Relaxed structures from a DFT study of the fcc Cu(111) / about 15 Å of melt-quenched TiN / fcc Cu(111) junction

They can include metastable forms and reference structures, such as a clean host or a free molecule. Learned potentials proposed many of the starting structures, and made any amorphous part.

The stack (Cu140N53Ti53), relaxed in r2SCAN under constraints:
246
Lattice="8.7588 0 0 2.1897 8.8496 0 0 0 48" pbc="T T F"
Cu 2.92 0 6.5
Cu 7.299 0 6.5
Cu 0.73 1.264 6.5
Cu 5.109 1.264 6.5
Cu 2.92 2.528 6.5
Cu 7.299 2.528 6.5
Cu 5.109 3.793 6.5
Cu 9.489 3.793 6.5
Cu 2.92 5.057 6.5
Cu 7.299 5.057 6.5
Cu 5.109 6.321 6.5
Cu 9.489 6.321 6.5
Cu 2.92 7.585 6.5
Cu 7.299 7.585 6.5
Cu 1.46 0 8.564
Cu 5.839 0 8.564
Cu 3.65 1.264 8.564
Cu 8.029 1.264 8.564
Cu 1.46 2.528 8.564
Cu 5.839 2.528 8.564
Cu 3.65 3.793 8.564
Cu 8.029 3.793 8.564
Cu 1.46 5.057 8.564
Cu 5.839 5.057 8.564
Cu 3.65 6.321 8.564
Cu 8.029 6.321 8.564
Cu 5.839 7.585 8.564
Cu 10.219 7.585 8.564
Cu 4.397 0.02 10.648
Cu 8.736 0.022 10.605
Cu 2.185 1.262 10.635
Cu 4.38 2.534 10.633
Cu 8.742 2.541 10.631
Cu 2.191 3.778 10.613
Cu 6.582 3.802 10.647
Cu 4.402 5.072 10.59
Cu 8.767 5.06 10.599
Cu 2.192 6.323 10.584
Cu 6.591 6.333 10.644
Cu 4.392 7.605 10.609
Cu 8.752 7.617 10.633
Cu 6.569 1.295 10.663
Cu 2.951 5.044 12.595
Cu 9.481 6.347 12.613
Cu 2.897 7.604 12.588
Cu 7.258 0.036 12.748
Cu 0.69 1.285 12.674
Cu 2.916 2.507 12.715
Cu 5.104 3.831 12.662
Cu 9.484 3.779 12.67
Cu 7.372 5.058 12.707
Cu 5.124 6.365 12.657
Cu 5.154 8.846 12.694
Cu 5.109 1.287 12.759
Cu 7.317 2.564 12.823
Cu 7.285 7.595 12.779
Cu 1.504 5.09 14.541
Cu 1.471 0.008 14.574
Cu 5.941 5.183 14.621
Cu 3.617 6.35 14.617
Cu 5.813 2.658 14.72
Cu 10.249 7.571 14.667
Cu 3.588 1.204 14.846
Cu 1.431 2.548 14.792
Cu 3.552 3.78 14.783
Cu 8.129 6.409 14.841
Cu 5.704 0.005 14.924
Cu 7.971 1.247 14.906
Cu 8.081 3.867 15.089
Cu 5.766 7.551 15.32
N 4.852 3.194 16.384
N 8.043 0.627 16.826
Ti 4.469 5.153 16.759
Ti 1.427 5.056 17.005
Ti 3.298 8.304 16.975
Ti 6.085 1.787 17.134
N 8.379 4.401 17.072
Ti 7.065 5.803 17.191
Ti 9.157 7.903 17.218
Ti 9.044 2.277 17.26
N 5.103 7.05 17.315
Ti 3.28 2.738 17.617
N 2.054 1.06 17.741
N 2.074 6.831 17.675
Ti 5.941 8.779 18.02
N 7.288 2.54 18.506
N 4.73 1.657 18.639
N 1.555 3.513 18.573
N 4.03 4.566 18.6
N 8.931 8.236 19.136
Ti 5.6 3.522 19.249
Ti 8.44 4.093 19.246
Ti 5.019 6.339 19.196
N 6.726 5.301 19.299
Ti 1.877 7.226 19.565
Ti 7.62 1.046 19.847
Ti 1.506 1.824 19.764
N 5.955 8.076 19.903
N 0.56 0.095 20.104
Ti 2.524 4.669 20.053
Ti 7.772 6.869 20.064
N 9.478 5.658 20.19
Ti 4.634 0.979 20.516
N 3.573 6.368 20.65
N 8.691 2.788 20.874
N 5.383 3.339 21.114
Ti 4.257 8.27 21.126
N 6.466 0.724 21.442
N 2.907 1.411 21.464
Ti 5.973 5.164 21.955
N 7.425 6.61 21.992
N 2.181 4.24 22.115
Ti 8.93 5.036 22.073
Ti 7.062 2.528 22.292
Ti 1.359 2.466 22.371
Ti 4.02 3.115 22.529
Ti 2.905 6.12 22.498
Ti 8.741 8.164 22.853
N 3.875 7.993 23.059
N 7.359 4.327 23.326
N 8.575 1.849 23.45
N 4.405 5.025 23.379
N 9.629 6.352 23.351
Ti 3.337 0.449 23.476
N 5.424 2.231 23.686
N 2.702 2.32 23.979
Ti 7.494 6.234 24.126
N 7.239 8.338 24.122
Ti 0.668 0.514 24.558
Ti 2.782 4.301 24.64
Ti 4.417 6.768 24.623
Ti 5.75 4.037 24.686
N 9.881 8.58 24.681
Ti 8.603 3.277 24.861
Ti 6.284 1.107 24.961
Ti 9.914 6.68 25.306
N 4.752 8.698 25.425
N 9.793 4.574 25.649
N 5.985 5.876 25.676
Ti 3.305 1.789 25.829
N 3.031 6.285 25.898
N 0.95 1.88 26.023
Ti 6.549 7.931 25.979
N 7.044 3.038 26.078
N 4.11 3.632 26.087
N 8.273 6.891 26.398
N 5.112 0.831 26.563
Ti 7.399 5.09 27.026
Ti 4.485 5.351 27.09
Ti 1.906 3.596 27.198
Ti 1.7 0.304 27.396
Ti 8.263 2.014 27.42
Ti 5.583 2.613 27.373
N 10.705 8.844 27.619
N 2.818 1.871 27.79
Ti 8.635 8.571 27.774
Ti 2.477 6.88 27.878
N 4.473 7.317 27.94
N 5.769 4.402 28.365
N 2.907 4.945 28.449
N 9.324 3.199 28.712
N 6.822 1.596 28.884
N 8.003 5.354 28.986
N 7.05 8.29 29.206
N 9.85 7.163 29.322
Ti 9.914 4.976 29.511
Ti 2.167 2.134 29.604
Ti 7.417 3.585 29.569
Ti 8.351 0.209 29.74
Ti 5.081 7.729 29.726
N 1.546 0.33 29.796
Ti 4.376 4.459 29.751
Ti 5.304 1.176 30.073
N 4.028 2.548 30.082
Ti 8.074 6.909 30.055
N 4.494 6.191 30.72
Cu 1.488 3.611 31.929
Cu 1.493 0.973 31.983
Cu 8.095 2.269 31.98
Cu 8.101 4.822 32.044
Cu 5.987 6.083 31.994
Cu 3.7 2.363 32.064
Cu 5.958 3.538 32.07
Cu 3.624 4.914 32.198
Cu 10.188 6.127 32.162
Cu 3.682 7.373 32.158
Cu 5.987 8.667 32.249
Cu 10.222 8.603 32.277
Cu 5.986 1.017 32.383
Cu 8.065 7.397 32.431
Cu 0.791 2.315 34.081
Cu 2.962 1.081 34.165
Cu 5.139 2.344 34.231
Cu 7.36 3.546 34.172
Cu 2.95 3.594 34.153
Cu 5.157 4.83 34.169
Cu 9.532 4.826 34.198
Cu 7.321 6.043 34.25
Cu 5.184 7.349 34.212
Cu 3.015 8.636 34.195
Cu 7.397 1.061 34.331
Cu 2.959 6.125 34.253
Cu 9.562 7.363 34.342
Cu 7.349 8.653 34.382
Cu 2.244 2.334 36.247
Cu 4.42 1.081 36.315
Cu 8.859 1.06 36.288
Cu 6.618 2.33 36.302
Cu 4.42 3.595 36.28
Cu 8.822 3.566 36.255
Cu 2.244 4.849 36.283
Cu 6.619 4.821 36.282
Cu 4.445 6.105 36.282
Cu 8.811 6.089 36.305
Cu 2.275 7.39 36.322
Cu 6.626 7.357 36.321
Cu 4.463 8.647 36.272
Cu 8.834 8.643 36.35
Cu 1.527 1.055 38.353
Cu 5.906 1.055 38.353
Cu 3.716 2.319 38.353
Cu 8.096 2.319 38.353
Cu 1.527 3.583 38.353
Cu 5.906 3.583 38.353
Cu 3.716 4.848 38.353
Cu 8.096 4.848 38.353
Cu 1.527 6.112 38.353
Cu 5.906 6.112 38.353
Cu 3.716 7.376 38.353
Cu 8.096 7.376 38.353
Cu 5.906 8.64 38.353
Cu 10.286 8.64 38.353
Cu 2.987 1.055 40.417
Cu 7.366 1.055 40.417
Cu 0.797 2.319 40.417
Cu 5.176 2.319 40.417
Cu 2.987 3.583 40.417
Cu 7.366 3.583 40.417
Cu 5.176 4.848 40.417
Cu 9.556 4.848 40.417
Cu 2.987 6.112 40.417
Cu 7.366 6.112 40.417
Cu 5.176 7.376 40.417
Cu 9.556 7.376 40.417
Cu 2.987 8.64 40.417
Cu 7.366 8.64 40.417

The stack (Cu140N53Ti53), relaxed in r2SCAN under constraints:
246
Lattice="8.7588 0 0 2.1897 8.8496 0 0 0 48" pbc="T T F"
Cu 2.92 0 6.5
Cu 7.299 0 6.5
Cu 0.73 1.264 6.5
Cu 5.109 1.264 6.5
Cu 2.92 2.528 6.5
Cu 7.299 2.528 6.5
Cu 5.109 3.793 6.5
Cu 9.489 3.793 6.5
Cu 2.92 5.057 6.5
Cu 7.299 5.057 6.5
Cu 5.109 6.321 6.5
Cu 9.489 6.321 6.5
Cu 2.92 7.585 6.5
Cu 7.299 7.585 6.5
Cu 1.46 0 8.564
Cu 5.839 0 8.564
Cu 3.65 1.264 8.564
Cu 8.029 1.264 8.564
Cu 1.46 2.528 8.564
Cu 5.839 2.528 8.564
Cu 3.65 3.793 8.564
Cu 8.029 3.793 8.564
Cu 1.46 5.057 8.564
Cu 5.839 5.057 8.564
Cu 3.65 6.321 8.564
Cu 8.029 6.321 8.564
Cu 5.839 7.585 8.564
Cu 10.219 7.585 8.564
Cu 4.357 0.041 10.643
Cu 8.757 0.003 10.643
Cu 6.549 1.248 10.612
Cu 2.185 1.286 10.647
Cu 8.766 2.525 10.605
Cu 2.203 3.809 10.632
Cu 6.545 3.791 10.58
Cu 4.397 5.067 10.649
Cu 8.762 5.066 10.577
Cu 2.218 6.339 10.634
Cu 6.557 6.355 10.585
Cu 8.752 7.589 10.601
Cu 4.376 2.549 10.663
Cu 4.381 7.612 10.654
Cu 7.239 5.066 12.544
Cu 7.254 2.515 12.569
Cu 9.467 3.821 12.632
Cu 9.506 6.331 12.613
Cu 7.262 7.643 12.639
Cu 0.719 1.255 12.717
Cu 2.966 5.064 12.716
Cu 5.112 6.354 12.711
Cu 9.467 8.834 12.677
Cu 2.887 0.051 12.771
Cu 5.108 1.298 12.767
Cu 2.924 2.56 12.752
Cu 5.109 3.766 12.808
Cu 2.943 7.614 12.765
Cu 7.834 3.755 14.513
Cu 7.975 6.315 14.494
Cu 7.923 1.337 14.643
Cu 1.34 2.549 14.683
Cu 1.481 5.183 14.665
Cu 5.843 0.014 14.791
Cu 3.691 1.297 14.844
Cu 5.777 5.083 14.75
Cu 10.222 7.612 14.775
Cu 5.835 7.671 14.796
Cu 3.706 6.412 14.867
Cu 1.416 0.096 15.04
Cu 3.725 3.803 15.021
Cu 5.849 2.52 15.391
N 1.927 3.779 16.051
N 7.374 5.194 16.09
Ti 8.856 4.093 16.778
Ti 8.555 6.834 16.841
N 1.295 0.439 17.057
Ti 2.727 5.205 17.157
Ti 7.788 1.474 17.283
Ti 2.305 2.243 17.343
Ti 5.82 5.682 17.324
Ti 5.246 8.346 17.299
N 9.331 8.519 17.398
N 3.981 1.148 17.945
N 6.891 7.213 17.914
Ti 2.485 7.913 17.869
N 4.026 6.614 18.027
N 9.239 2.684 18.139
N 9.541 5.574 18.072
Ti 5.044 2.801 18.163
N 3.197 3.796 18.549
Ti 5.583 0.002 18.638
N 6.661 1.932 18.898
N 5.963 4.708 18.99
Ti 7.814 5.859 19.336
Ti 1.363 4.147 19.411
N 2.23 8.728 19.626
Ti 4.109 5.07 19.76
Ti 8.571 1.968 19.904
N 8.415 7.56 20.119
N 8.29 4.061 20.258
Ti 1.797 0.05 20.483
N 3.761 0.047 20.712
N 1.778 2.118 20.681
Ti 6.351 3.546 20.666
Ti 10.318 7.362 20.896
Ti 3.831 1.926 20.99
N 2.01 5.327 20.957
N 5.727 1.759 21.631
N 4.781 4.548 21.64
Ti 7.749 8.555 21.62
N 3.588 7.445 21.797
Ti 9 4.467 22.012
N 9.583 8.412 22.454
Ti 3.211 5.584 22.558
Ti 7.406 1.615 22.658
Ti 1.515 2.13 22.653
Ti 5.222 8.431 22.674
N 7.186 3.666 22.821
N 3.458 1.724 22.992
N 6.887 7.415 23.042
Ti 6.336 5.463 23.103
Ti 2.649 8.447 23.344
Ti 5.147 3.022 23.357
N 1.445 3.923 23.604
Ti 8.887 7.054 23.846
N 2.097 6.701 24.089
N 8.744 1.465 24.201
N 4.531 5.059 24.299
Ti 8.348 3.481 24.585
N 7.597 5.551 24.692
N 4.534 8.323 24.663
Ti 3.423 1.2 24.881
Ti 2.873 3.878 25.028
Ti 6.451 7.433 25.114
N 4.801 2.681 25.317
Ti 3.499 6.628 25.334
Ti 6.116 1.002 25.578
N 8.417 7.899 25.645
Ti 6.025 4.491 25.908
Ti 0.801 0.817 25.955
N 2.368 2.154 26.278
N 2.251 5.172 26.448
Ti 8.488 5.951 26.491
N 8.165 3.972 26.667
N 6.371 6.404 26.844
N 3.171 7.869 26.939
Ti 4.315 2.465 27.281
Ti 1.226 3.52 27.304
N 5.799 1.142 27.645
Ti 7.332 2.469 27.677
Ti 7.457 8.084 27.715
N 9.147 1.693 27.839
N 5.455 3.936 27.767
Ti 2.369 6.441 27.891
Ti 2.105 0.477 28.134
N 9.22 6.996 28.363
Ti 5.575 5.771 28.496
N 5.782 8.03 28.994
N 3.406 1.941 29.089
N 1.276 4.025 29.238
N 3.677 5.733 29.256
Ti 5.417 1.696 29.742
N 7.291 2.452 29.69
Ti 9.204 2.228 29.823
N 7.053 5.596 29.814
N 0.868 0.09 29.912
Ti 9.813 8.31 29.857
Ti 3.233 3.782 29.986
Ti 9.113 5.54 30.005
N 5.879 0.011 30.58
Ti 2.674 0.641 30.572
Ti 3.406 7.076 30.641
Ti 6.72 7.424 30.577
N 4.968 3.39 30.785
Ti 6.756 3.963 30.804
N 10.207 6.789 31.086
N 5.044 7.725 31.588
Cu 1.994 2.652 32.38
Cu 2.069 5.21 32.494
Cu 6.284 0.206 32.613
Cu 8.632 3.918 32.65
Cu 4.279 3.969 32.573
Cu 8.569 1.419 32.787
Cu 8.532 6.431 32.76
Cu 10.668 7.75 32.845
Cu 4.129 1.502 32.934
Cu 1.952 0.147 33.02
Cu 6.425 2.677 33.037
Cu 4.256 6.422 32.998
Cu 6.491 5.202 33.066
Cu 6.379 7.76 33.103
Cu 2.736 3.96 34.625
Cu 9.331 2.693 34.819
Cu 9.321 5.203 34.804
Cu 9.243 7.751 34.844
Cu 0.494 0.14 34.923
Cu 4.933 0.227 34.947
Cu 7.122 1.381 34.916
Cu 2.707 1.461 34.931
Cu 4.907 2.733 34.945
Cu 2.694 6.473 34.877
Cu 7.172 3.93 35.007
Cu 4.926 5.189 34.961
Cu 7.136 6.5 35.019
Cu 4.897 7.742 35.06
Cu 1.281 3.953 36.905
Cu 3.431 5.215 36.945
Cu 10.006 6.481 36.936
Cu 7.822 0.148 36.979
Cu 3.457 0.19 37.004
Cu 1.255 1.421 36.966
Cu 5.65 1.451 36.99
Cu 3.44 2.723 36.955
Cu 7.862 2.668 36.979
Cu 5.656 3.958 37.01
Cu 7.859 5.22 36.997
Cu 5.644 6.472 37.025
Cu 3.426 7.739 37.01
Cu 7.836 7.775 37.004
Cu 1.994 0.176 39.038
Cu 6.373 0.176 39.038
Cu 4.183 1.441 39.038
Cu 8.563 1.441 39.038
Cu 1.994 2.705 39.038
Cu 6.373 2.705 39.038
Cu 4.183 3.969 39.038
Cu 8.563 3.969 39.038
Cu 1.994 5.233 39.038
Cu 6.373 5.233 39.038
Cu 4.183 6.497 39.038
Cu 8.563 6.497 39.038
Cu 1.994 7.762 39.038
Cu 6.373 7.762 39.038
Cu 0.534 0.176 41.103
Cu 4.913 0.176 41.103
Cu 2.723 1.441 41.103
Cu 7.103 1.441 41.103
Cu 4.913 2.705 41.103
Cu 9.293 2.705 41.103
Cu 2.723 3.969 41.103
Cu 7.103 3.969 41.103
Cu 4.913 5.233 41.103
Cu 9.293 5.233 41.103
Cu 2.723 6.497 41.103
Cu 7.103 6.497 41.103
Cu 4.913 7.762 41.103
Cu 9.293 7.762 41.103

The stack (Cu140N53Ti53), relaxed in r2SCAN under constraints:
246
Lattice="8.7588 0 0 2.1897 8.8496 0 0 0 48" pbc="T T F"
Cu 2.92 0 6.5
Cu 7.299 0 6.5
Cu 0.73 1.264 6.5
Cu 5.109 1.264 6.5
Cu 2.92 2.528 6.5
Cu 7.299 2.528 6.5
Cu 5.109 3.793 6.5
Cu 9.489 3.793 6.5
Cu 2.92 5.057 6.5
Cu 7.299 5.057 6.5
Cu 5.109 6.321 6.5
Cu 9.489 6.321 6.5
Cu 2.92 7.585 6.5
Cu 7.299 7.585 6.5
Cu 1.46 0 8.564
Cu 5.839 0 8.564
Cu 3.65 1.264 8.564
Cu 8.029 1.264 8.564
Cu 1.46 2.528 8.564
Cu 5.839 2.528 8.564
Cu 3.65 3.793 8.564
Cu 8.029 3.793 8.564
Cu 1.46 5.057 8.564
Cu 5.839 5.057 8.564
Cu 3.65 6.321 8.564
Cu 8.029 6.321 8.564
Cu 5.839 7.585 8.564
Cu 10.219 7.585 8.564
Cu 0.012 0.013 10.602
Cu 4.371 0.014 10.643
Cu 6.56 1.263 10.618
Cu 4.372 2.549 10.645
Cu 8.755 2.517 10.6
Cu 2.194 3.784 10.631
Cu 6.56 3.804 10.636
Cu 4.384 5.062 10.614
Cu 8.763 5.062 10.624
Cu 2.192 6.326 10.621
Cu 6.572 6.316 10.617
Cu 4.39 7.606 10.63
Cu 8.754 7.591 10.602
Cu 2.212 1.273 10.674
Cu 9.461 3.737 12.63
Cu 9.516 8.832 12.635
Cu 0.763 1.256 12.69
Cu 5.096 1.298 12.691
Cu 7.291 2.524 12.656
Cu 5.085 3.815 12.734
Cu 2.905 5.04 12.662
Cu 7.324 5.053 12.731
Cu 5.117 6.333 12.663
Cu 9.474 6.356 12.679
Cu 2.92 7.613 12.661
Cu 7.289 7.561 12.655
Cu 2.949 0.017 12.808
Cu 2.95 2.543 12.808
Cu 5.891 0.012 14.571
Cu 8.062 1.205 14.638
Cu 1.325 4.987 14.58
Cu 3.627 6.308 14.597
Cu 5.877 2.537 14.722
Cu 5.81 5.086 14.714
Cu 1.481 0.024 14.819
Cu 1.478 2.504 14.791
Cu 8.055 3.717 14.788
Cu 5.87 7.622 14.795
Cu 8.069 6.359 14.893
Cu 10.214 7.557 14.856
Cu 3.594 3.851 14.998
Cu 3.745 1.295 15.082
N 2.958 7.074 16.238
N 6.973 3.186 16.414
N 6.533 6.687 16.415
N 3.44 4.388 17.046
Ti 1.803 5.476 16.998
Ti 7.391 4.988 17.078
Ti 4.7 6.14 17.113
Ti 7.438 8.489 17.085
Ti 5.115 3.208 17.155
N 4.134 1.341 17.371
Ti 2.475 2.513 17.419
N 7.053 0.351 17.608
Ti 8.061 1.974 17.605
Ti 2.591 8.161 17.689
N 1.116 1.181 17.767
N 8.985 4.635 18.186
N 5.902 4.77 18.432
N 4.343 7.45 18.625
N 1.768 6.652 18.728
Ti 3.098 0.328 18.963
N 7.156 7.789 18.961
N 2.795 2.981 19.337
Ti 6.175 0.766 19.455
N 7.48 2.296 19.483
Ti 1.863 4.71 19.631
Ti 7.71 4.188 19.709
Ti 8.791 6.919 19.7
Ti 5.653 6.368 19.899
Ti 4.658 3.859 20.068
N 3.663 5.515 20.304
Ti 2.94 7.44 20.305
N 4.458 1.083 20.37
N 9.698 8.528 20.538
N 1.667 0.403 20.628
Ti 8.552 1.407 20.918
Ti 2.768 2.084 21.047
N 9.096 5.374 20.966
N 6.301 4.634 21.066
Ti 6.639 8.444 21.709
N 4.183 3.321 21.911
N 5.463 6.928 22.032
Ti 7.5 5.749 22.179
Ti 3.922 5.536 22.303
Ti 1.043 4.171 22.386
N 2.674 7.169 22.406
N 1.31 2.193 22.495
Ti 6.141 3.285 22.54
Ti 9.733 8.235 22.526
N 7.061 1.462 22.601
Ti 1.673 0.025 22.677
N 3.557 0.675 23.223
N 7.875 7.637 23.299
N 8.115 4.21 23.445
Ti 3.341 2.704 23.668
N 2.57 4.68 23.719
Ti 5.517 0.891 23.845
Ti 8.606 2.037 23.793
Ti 5.883 6.868 24.131
N 0.348 0.194 24.324
N 5.247 2.997 24.384
Ti 2.735 6.971 24.519
Ti 6.854 3.928 25.127
Ti 2.476 0.303 25.171
Ti 1.201 4.32 25.317
Ti 4.068 4.609 25.35
N 9.862 6.309 25.303
Ti 8.388 7.536 25.369
N 8.508 2.763 25.615
N 6.217 0.595 25.66
N 2.845 2.81 25.705
N 5.92 5.467 25.779
N 6.318 7.926 25.818
Ti 4.859 2.093 26.236
Ti 8.407 0.563 26.326
N 3.351 8.067 26.505
Ti 4.919 6.92 26.827
N 6.316 3.046 27.046
Ti 2.123 6.332 27.222
N 9.801 4.637 27.352
N 3.847 5.087 27.51
N 9.379 7.95 27.459
Ti 7.316 8.649 27.496
Ti 8.296 3.299 27.59
Ti 2.261 0.576 27.736
Ti 2.55 3.332 27.694
N 0.832 1.803 27.773
Ti 5.823 4.767 27.858
N 3.938 1.641 28.06
N 5.494 7.886 28.643
N 7.594 5.048 28.743
Ti 5.896 2.05 28.753
N 2.417 6.494 29.315
N 7.655 2.384 29.444
Ti 9.676 8.088 29.417
N 5.641 0.123 29.548
Ti 9.461 5.15 29.472
N 2.062 3.577 29.749
Ti 3.554 4.912 29.686
Ti 6.923 6.758 29.702
Ti 0.705 1.946 29.798
Ti 3.877 0.699 29.936
N 5.413 5.452 30.034
Ti 3.83 7.715 30.029
Ti 6.781 3.939 30.311
N 0.242 0.128 30.434
N 8.793 6.722 30.437
Cu 1.614 3.41 31.819
Cu 1.632 0.808 32.121
Cu 5.882 0.795 32.102
Cu 5.886 5.79 32.121
Cu 3.741 2.061 32.214
Cu 8.124 7.105 32.214
Cu 5.878 8.3 32.197
Cu 10.391 8.454 32.215
Cu 8.115 2.144 32.3
Cu 8.178 4.583 32.307
Cu 1.595 5.882 32.258
Cu 3.742 4.557 32.405
Cu 5.834 3.226 32.459
Cu 3.755 7.036 32.453
Cu 2.258 2.085 34.212
Cu 8.863 8.385 34.222
Cu 4.483 0.786 34.266
Cu 8.88 0.795 34.301
Cu 8.879 3.33 34.317
Cu 2.24 4.591 34.304
Cu 6.664 4.592 34.313
Cu 8.853 5.876 34.336
Cu 6.662 7.101 34.252
Cu 4.478 8.402 34.345
Cu 6.685 2.007 34.357
Cu 4.431 3.305 34.431
Cu 4.509 5.832 34.406
Cu 2.259 7.139 34.359
Cu 7.396 8.374 36.341
Cu 3.016 0.814 36.356
Cu 7.398 0.768 36.382
Cu 0.824 2.05 36.367
Cu 5.208 2.038 36.393
Cu 2.979 3.321 36.391
Cu 7.393 3.315 36.376
Cu 5.211 4.576 36.423
Cu 9.567 4.587 36.386
Cu 3.001 5.846 36.384
Cu 7.382 5.852 36.379
Cu 5.216 7.128 36.391
Cu 9.568 7.121 36.395
Cu 3.016 8.379 36.401
Cu 1.547 0.795 38.443
Cu 5.927 0.795 38.443
Cu 3.737 2.059 38.443
Cu 8.117 2.059 38.443
Cu 1.547 3.323 38.443
Cu 5.927 3.323 38.443
Cu 3.737 4.588 38.443
Cu 8.117 4.588 38.443
Cu 1.547 5.852 38.443
Cu 5.927 5.852 38.443
Cu 3.737 7.116 38.443
Cu 8.117 7.116 38.443
Cu 5.927 8.38 38.443
Cu 10.306 8.38 38.443
Cu 4.467 0.795 40.508
Cu 8.847 0.795 40.508
Cu 2.277 2.059 40.508
Cu 6.657 2.059 40.508
Cu 4.467 3.323 40.508
Cu 8.847 3.323 40.508
Cu 2.277 4.588 40.508
Cu 6.657 4.588 40.508
Cu 4.467 5.852 40.508
Cu 8.847 5.852 40.508
Cu 2.277 7.116 40.508
Cu 6.657 7.116 40.508
Cu 4.467 8.38 40.508
Cu 8.847 8.38 40.508

One of the parted halves (Cu70N53Ti53), relaxed in r2SCAN with the first 28 atoms held:
176
Lattice="8.7588 0 0 2.1897 8.8496 0 0 0 48" pbc="T T F"
Cu 1.527 1.055 38.353
Cu 5.906 1.055 38.353
Cu 3.716 2.319 38.353
Cu 8.096 2.319 38.353
Cu 1.527 3.583 38.353
Cu 5.906 3.583 38.353
Cu 3.716 4.848 38.353
Cu 8.096 4.848 38.353
Cu 1.527 6.112 38.353
Cu 5.906 6.112 38.353
Cu 3.716 7.376 38.353
Cu 8.096 7.376 38.353
Cu 5.906 8.64 38.353
Cu 10.286 8.64 38.353
Cu 2.987 1.055 40.417
Cu 7.366 1.055 40.417
Cu 0.797 2.319 40.417
Cu 5.176 2.319 40.417
Cu 2.987 3.583 40.417
Cu 7.366 3.583 40.417
Cu 5.176 4.848 40.417
Cu 9.556 4.848 40.417
Cu 2.987 6.112 40.417
Cu 7.366 6.112 40.417
Cu 5.176 7.376 40.417
Cu 9.556 7.376 40.417
Cu 2.987 8.64 40.417
Cu 7.366 8.64 40.417
N 4.574 3.08 16.225
N 7.634 0.937 16.444
Ti 4.45 4.918 16.642
Ti 5.949 1.908 17.013
N 5.208 6.882 17.048
Ti 3.603 8.027 17.019
N 8.445 4.435 17.074
Ti 9.212 8.128 17.142
Ti 8.763 2.336 17.302
Ti 6.994 5.707 17.324
N 1.997 6.958 17.302
N 2.202 0.901 17.433
Ti 3.204 2.615 17.59
Ti 1.393 5.092 17.676
Ti 6.13 8.705 17.927
N 3.839 4.596 18.42
N 7.151 2.572 18.476
N 4.648 1.684 18.588
N 1.507 3.305 18.611
N 9.001 8.323 19.011
Ti 4.924 6.402 19.074
Ti 5.502 3.565 19.177
Ti 8.309 4.024 19.331
N 6.615 5.298 19.386
Ti 2.047 7.311 19.41
Ti 7.602 1.055 19.844
Ti 1.426 1.768 19.784
N 9.598 5.631 19.787
N 5.971 8.112 19.816
Ti 7.824 6.881 19.889
Ti 2.62 4.683 20.08
N 0.508 0.085 20.292
Ti 4.586 1.035 20.475
N 3.625 6.363 20.633
N 8.717 2.787 20.898
N 5.22 3.313 21.028
Ti 4.307 8.255 21.142
N 6.399 0.789 21.383
N 2.896 1.4 21.482
Ti 6.055 5.161 21.588
N 7.529 6.644 21.805
Ti 8.97 5.027 21.898
N 2.177 4.251 22.051
Ti 7.063 2.565 22.265
Ti 1.371 2.477 22.387
Ti 2.928 6.13 22.488
Ti 4.028 3.215 22.557
Ti 8.824 8.189 22.761
N 3.904 8.009 23.073
N 7.349 4.36 23.164
N 9.615 6.338 23.292
N 4.411 5.076 23.39
Ti 3.385 0.523 23.466
N 8.545 1.868 23.454
N 5.419 2.275 23.678
Ti 7.485 6.237 23.825
N 2.707 2.418 23.999
N 7.332 8.339 24.039
Ti 0.711 0.518 24.506
Ti 5.806 4.101 24.643
Ti 4.457 6.807 24.614
N 9.942 8.569 24.62
Ti 2.839 4.382 24.743
Ti 6.402 1.167 24.888
Ti 8.687 3.283 24.877
Ti 9.889 6.687 25.266
N 4.858 8.738 25.42
N 6.115 5.957 25.602
N 9.811 4.616 25.717
Ti 3.445 1.824 25.801
N 3.044 6.341 25.873
Ti 6.697 7.964 25.856
N 0.954 1.884 25.993
N 7.117 3.105 26.045
N 4.191 3.692 26.102
N 5.218 0.886 26.508
N 8.46 7.013 26.618
Ti 7.558 5.215 26.966
Ti 4.535 5.419 27.093
Ti 1.971 3.595 27.224
Ti 1.755 0.337 27.289
Ti 5.669 2.701 27.336
Ti 8.319 2.067 27.428
N 8.564 0.055 27.664
N 2.872 1.855 27.762
Ti 8.644 8.687 27.764
Ti 2.481 6.934 27.868
N 4.463 7.357 27.958
N 5.841 4.469 28.35
N 2.955 4.984 28.431
N 9.402 3.215 28.745
N 6.871 1.678 28.892
N 8.105 5.4 28.966
N 7.124 8.358 29.209
N 9.972 7.184 29.437
Ti 1.242 4.999 29.548
Ti 2.231 2.141 29.609
Ti 7.469 3.656 29.553
Ti 4.438 4.509 29.737
Ti 5.129 7.77 29.718
Ti 8.407 0.244 29.761
N 1.59 0.356 29.894
Ti 8.151 6.955 30.048
Ti 5.372 1.245 30.086
N 4.075 2.598 30.079
N 4.531 6.231 30.708
Cu 1.512 3.623 31.945
Cu 1.515 0.992 31.976
Cu 8.107 2.286 31.988
Cu 8.127 4.84 32.037
Cu 6.016 6.099 31.98
Cu 3.729 2.388 32.065
Cu 5.981 3.561 32.061
Cu 3.641 4.934 32.184
Cu 10.212 6.146 32.169
Cu 3.711 7.391 32.156
Cu 10.234 8.622 32.291
Cu 6.013 8.688 32.254
Cu 6.001 1.028 32.399
Cu 8.077 7.403 32.435
Cu 0.804 2.323 34.08
Cu 2.975 1.095 34.163
Cu 5.153 2.357 34.234
Cu 2.964 3.608 34.152
Cu 7.371 3.556 34.171
Cu 5.168 4.842 34.161
Cu 9.542 4.836 34.199
Cu 2.973 6.137 34.247
Cu 5.199 7.361 34.209
Cu 3.031 8.646 34.194
Cu 7.412 1.071 34.341
Cu 7.331 6.049 34.251
Cu 9.573 7.372 34.345
Cu 7.361 8.661 34.388
Cu 2.251 2.341 36.247
Cu 4.426 1.087 36.316
Cu 8.868 1.063 36.292
Cu 6.624 2.336 36.305
Cu 4.426 3.602 36.279
Cu 8.827 3.57 36.255
Cu 6.623 4.825 36.281
Cu 2.25 4.855 36.28
Cu 4.451 6.11 36.279
Cu 8.817 6.093 36.306
Cu 2.282 7.394 36.321
Cu 6.632 7.36 36.321
Cu 4.471 8.652 36.272
Cu 8.841 8.647 36.353
